Relaxed structures from a DFT study of S at the coincidence interface of Cu(111) with N-terminated wurtzite AlN(000-1)

They can include metastable forms and reference structures, such as a clean host or a free molecule. Learned potentials proposed many of the starting structures, and made any amorphous part.

A slab (Al36Cu88N36S, net moment 7.7 μB), relaxed in r2SCAN with the first 31 atoms held:
161
Lattice="8.849 2.1896 0 -6.3207 6.5687 0 0 0 35.87" pbc="T T F"
N 1.267 1.196 14.029
N 4.219 1.945 14.029
N 7.164 2.667 14.021
N -0.851 3.387 14.015
N 2.095 4.127 14.029
N 5.051 4.865 14.015
N -2.94 5.584 14.015
N -0.003 6.316 14.021
N 2.949 7.043 14.021
Al 0.829 2.896 14.648
Al 3.787 3.656 14.648
Al -3.355 7.284 14.648
Al -4.211 4.38 14.658
Al 6.729 4.367 14.658
Al -1.257 5.089 14.658
Al 1.676 5.836 14.672
Al -0.412 8.021 14.672
Al 2.525 8.737 14.672
Cu -0.004 0.984 17.049
Cu 6.314 3.134 16.995
Cu -1.249 3.168 16.955
Cu -2.552 5.348 16.955
Cu 0.017 5.346 16.995
Cu 2.546 5.334 17.049
Cu 5.061 5.319 16.955
Cu -5.071 5.355 16.995
Cu -1.282 7.519 17.049
Cu 1.263 7.531 16.978
Cu 2.513 0.97 17.111
Cu 3.792 3.136 17.111
Cu 1.276 3.161 17.111
S -2.784 5.725 3.724
Al -2.962 5.573 5.969
N 4.628 6.553 6.467
N -0.436 8.006 6.539
N 0.839 2.905 6.578
N -1.307 5.092 6.591
N -3.379 7.246 6.591
N 3.795 3.631 6.743
N 6.742 4.364 6.724
N 1.677 5.832 6.742
N 2.523 8.749 6.724
Al 1.277 1.247 7.076
Al 4.246 1.871 7.066
Al 7.102 2.607 7.069
Al -0.801 3.406 7.074
Al 2.059 4.08 7.098
Al 5.05 4.923 7.094
Al -0.064 6.35 7.064
Al 3.016 7.037 7.094
N 1.262 1.202 9.016
N 4.204 1.943 9.011
N 7.164 2.667 9.016
N -0.848 3.392 9.014
N 2.109 4.129 9.035
N 5.051 4.858 9.015
N 0.006 6.306 9.008
N 2.95 7.043 9.014
N -2.946 5.591 9.161
Al 0.837 2.904 9.582
Al 3.792 3.637 9.599
Al -4.208 4.377 9.587
Al 6.742 4.371 9.59
Al -1.263 5.096 9.578
Al 1.682 5.831 9.597
Al -3.374 7.291 9.583
Al -0.429 8.011 9.572
Al 2.53 8.75 9.593
N 2.947 0.734 11.529
N 0.841 2.906 11.514
N 3.792 3.641 11.521
N 6.737 4.367 11.511
N -1.25 5.093 11.521
N 1.686 5.832 11.517
N 4.626 6.554 11.522
N -0.423 8.016 11.505
N 2.526 8.748 11.515
Al 1.263 1.205 12.101
Al 4.216 1.938 12.1
Al 7.159 2.664 12.093
Al -0.845 3.392 12.09
Al 2.102 4.127 12.097
Al 5.054 4.859 12.095
Al -2.944 5.587 12.063
Al 0 6.315 12.096
Al 2.948 7.046 12.101
Cu -0.009 2.426 19.12
Cu 5.068 2.409 19.133
Cu 7.581 2.412 19.108
Cu -3.803 4.605 19.062
Cu -1.267 4.618 19.062
Cu 1.264 4.627 19.132
Cu 3.799 4.612 19.12
Cu 6.326 4.604 19.062
Cu -5.075 6.793 19.131
Cu -2.533 6.79 19.12
Cu 0.005 6.802 19.109
Cu 2.52 6.804 19.109
Cu 2.526 2.42 19.165
Cu -2.535 3.874 21.123
Cu -1.278 1.681 21.158
Cu 1.25 1.683 21.187
Cu 3.792 1.679 21.189
Cu 6.319 1.68 21.182
Cu -0.012 3.879 21.163
Cu 2.523 3.882 21.189
Cu 5.056 3.876 21.164
Cu -3.8 6.058 21.163
Cu -1.264 6.059 21.159
Cu 1.259 6.071 21.183
Cu 3.787 6.072 21.159
Cu 2.516 8.252 21.182
Cu -0.018 0.952 23.241
Cu 2.514 0.951 23.239
Cu -1.278 3.143 23.209
Cu 3.789 3.141 23.238
Cu 6.312 3.138 23.239
Cu 1.255 3.15 23.238
Cu -5.071 5.336 23.241
Cu -2.535 5.33 23.21
Cu -0.005 5.337 23.241
Cu 2.522 5.343 23.241
Cu 5.049 5.338 23.21
Cu -1.267 7.516 23.242
Cu 1.255 7.523 23.257
Cu -0.013 2.412 25.276
Cu 2.516 2.409 25.296
Cu 5.053 2.401 25.311
Cu 7.575 2.397 25.326
Cu -3.801 4.602 25.273
Cu -1.275 4.594 25.272
Cu 1.254 4.612 25.312
Cu 3.784 4.6 25.276
Cu 6.304 4.6 25.27
Cu -5.079 6.784 25.313
Cu -2.542 6.784 25.279
Cu -0.004 6.796 25.329
Cu 2.505 6.793 25.328
Cu -1.299 1.677 27.308
Cu 1.234 1.681 27.337
Cu 3.786 1.656 27.338
Cu -2.539 3.863 27.327
Cu -0.015 3.853 27.345
Cu 2.532 3.88 27.337
Cu 5.038 3.875 27.345
Cu -1.267 6.032 27.314
Cu 3.793 6.074 27.31
Cu -3.792 6.055 27.353
Cu 6.302 1.708 27.453
Cu 1.227 6.034 27.458
Cu 2.547 8.235 27.456
Cu 2.438 0.939 29.335
Cu -0.145 1.123 29.326
Cu 3.834 3.079 29.334
Cu 1.279 3.217 29.335
Cu -3.826 4.573 29.307
Cu -1.267 4.61 29.307
Cu 6.33 4.566 29.307
Cu 2.729 5.36 29.327
Cu -1.356 7.316 29.327
Cu 1.25 7.521 29.38
